Relaxed point defects in Ca3Sn2O7 (Cmc21)

Each is one defect in a periodic cell, named by the atoms that it adds and removes. Nearby atoms may have rearranged, and its site needn't be the most stable one. Unless it was free, the lattice is the bulk crystal's, which may come from another functional.

Na in place of one Ca atom (Ca23NaO56Sn16, charge +3), loosely relaxed in r2SCAN:
96
Lattice="0 0 11.4413 9.8307 2.7808 5.7206 0 11.123 5.7206" pbc="T T T"
Sn 1.963 1.412 3.158
O 0.023 1.997 3.382
O 1.56 5.299 4.362
O 2.392 2.521 4.852
Ca 0.003 6.871 5.739
O 5.869 1.834 5.846
O 3.946 4.64 5.929
Sn 1.942 9.756 6.002
Sn 1.963 4.157 6.057
O 0 3.604 6.24
Ca 3.744 1.323 6.326
Ca 6.105 4.059 6.314
Ca 3.703 6.919 6.364
O 8.226 3.017 7.222
O 1.547 5.83 7.227
O 1.566 11.411 7.19
O 7.643 5.917 7.694
O 2.349 8.639 7.701
O 2.314 3.062 7.777
Ca 0.054 4.222 8.624
O 5.913 3.785 8.653
O 3.946 6.545 8.679
Ca 9.794 7.062 8.695
O 5.902 9.226 8.657
O 3.934 12.041 8.671
Sn 1.903 1.311 8.812
Sn 7.897 4.197 8.872
Sn 1.955 6.994 8.893
Sn 7.856 9.735 8.887
Ca 3.773 4.307 9.079
Ca 6.095 6.985 9.238
Ca 3.757 9.774 9.193
Ca 6.08 12.551 9.213
O 8.279 2.516 10.041
O 1.55 10.846 10.024
O 1.6 5.326 10.097
O 8.295 8.088 10.069
O 2.25 2.471 10.571
O 7.48 5.311 10.558
O 2.377 8.077 10.574
O 7.448 10.85 10.566
O 0.964 2.964 11.075
Ca 9.793 4.104 11.447
O 4.062 4.79 11.432
O 5.873 1.873 11.516
O 5.937 7.506 11.536
O 3.933 10.189 11.549
Sn 1.947 9.724 11.729
Sn 7.874 6.961 11.775
Sn 7.853 12.496 11.751
Sn 2.188 4.421 11.871
O 9.819 11.944 11.951
Ca 3.751 1.35 12.095
Ca 6.121 4.129 12.062
Ca 3.855 7.096 12.059
Ca 6.086 9.74 12.073
O 1.543 11.411 12.822
O 8.239 3.057 12.904
O 8.323 8.611 12.945
O 1.332 5.825 12.968
O 2.436 3.125 13.415
O 7.413 5.824 13.429
O 2.395 8.6 13.413
O 7.438 11.381 13.441
O 3.882 6.384 14.311
Ca 9.826 12.616 14.281
O 5.878 3.695 14.432
O 5.896 9.216 14.399
O 3.902 12.089 14.454
Sn 7.84 4.181 14.639
Sn 1.96 6.976 14.624
Sn 7.86 9.725 14.614
O 9.797 4.685 14.652
O 9.819 10.322 14.835
Ca 5.995 6.971 14.859
Ca 3.756 9.794 14.932
Ca 6.069 12.621 14.885
Ca 3.774 4.185 15.033
O 8.201 2.474 15.745
O 1.544 10.771 15.675
O 8.367 8.035 15.827
O 7.403 5.359 16.295
O 2.39 8.08 16.294
O 7.462 10.82 16.31
Na 9.732 3.808 17.148
O 5.763 7.555 17.191
Ca 9.763 9.706 17.151
O 3.901 10.276 17.25
Sn 7.65 7.02 17.451
Sn 7.846 12.512 17.45
O 9.814 11.955 17.692
Ca 5.998 9.788 17.803
O 8.314 8.568 18.61
O 7.449 11.39 19.145
Ca 9.751 12.568 20.029
O 9.82 10.303 20.548

Na in place of one Ca atom (Ca23NaO56Sn16, charge +2, atomic moments summing to 0.9 μB), loosely relaxed in r2SCAN:
96
Lattice="0 0 11.4413 9.8307 2.7808 5.7206 0 11.123 5.7206" pbc="T T T"
Sn 1.961 1.396 3.146
O 0.025 2.003 3.361
O 1.558 5.297 4.357
O 2.395 2.52 4.836
Ca 0 6.888 5.74
O 5.863 1.834 5.841
O 3.941 4.647 5.923
Sn 1.964 4.152 6.049
Sn 1.946 9.758 6.015
O 0.004 3.592 6.23
Ca 3.745 1.311 6.312
Ca 6.094 4.051 6.313
Ca 3.698 6.922 6.376
O 8.221 3.02 7.214
O 1.543 5.823 7.227
O 1.567 11.427 7.17
O 7.646 5.927 7.697
O 2.34 8.64 7.715
O 2.307 3.056 7.778
Ca 0.029 4.266 8.572
O 5.909 3.788 8.65
O 3.934 6.54 8.689
Ca 9.782 7.069 8.703
O 5.896 9.212 8.653
O 3.937 12.042 8.685
Sn 1.911 1.295 8.787
Sn 7.894 4.193 8.86
Sn 1.952 6.992 8.9
Sn 7.841 9.74 8.892
Ca 3.785 4.316 9.06
Ca 6.08 6.977 9.241
Ca 3.759 9.77 9.196
Ca 6.075 12.563 9.218
O 8.283 2.518 10.039
O 1.54 10.837 10.019
O 1.58 5.278 10.097
O 8.296 8.093 10.07
O 2.325 2.481 10.55
O 7.489 5.311 10.554
O 2.337 8.044 10.602
O 7.448 10.847 10.573
O 1.067 2.855 11.132
Ca 9.787 4.099 11.406
O 4.085 4.839 11.421
O 5.873 1.895 11.52
O 5.947 7.515 11.533
O 3.922 10.17 11.55
Sn 1.937 9.716 11.728
Sn 7.877 6.96 11.77
Sn 7.846 12.495 11.754
Sn 2.223 4.469 11.874
O 9.817 11.955 11.942
Ca 3.777 1.321 12.118
Ca 6.134 4.143 12.071
Ca 3.871 7.147 12.072
Ca 6.079 9.751 12.077
O 1.525 11.424 12.804
O 8.264 3.079 12.908
O 8.329 8.611 12.943
O 1.317 5.826 12.972
O 2.447 3.131 13.383
O 7.433 5.832 13.435
O 2.379 8.613 13.431
O 7.432 11.38 13.445
O 3.873 6.38 14.301
Ca 9.823 12.599 14.272
O 5.875 3.7 14.43
O 5.891 9.194 14.392
O 3.906 12.077 14.436
Sn 7.837 4.186 14.642
Sn 1.957 6.984 14.632
Sn 7.844 9.729 14.618
O 9.815 4.746 14.765
O 9.813 10.303 14.834
Ca 5.992 6.958 14.862
Ca 3.767 9.788 14.942
Ca 6.069 12.626 14.884
Ca 3.779 4.183 15.035
O 8.201 2.475 15.737
O 1.545 10.778 15.669
O 8.355 8.029 15.823
O 7.396 5.36 16.302
O 2.385 8.077 16.306
O 7.456 10.823 16.317
Na 9.729 3.749 17.133
Ca 9.753 9.723 17.145
O 5.754 7.554 17.193
O 3.906 10.269 17.25
Sn 7.639 7.024 17.452
Sn 7.841 12.519 17.457
O 9.805 11.961 17.697
Ca 5.999 9.783 17.806
O 8.308 8.575 18.605
O 7.443 11.397 19.152
Ca 9.748 12.548 20.031
O 9.813 10.293 20.547
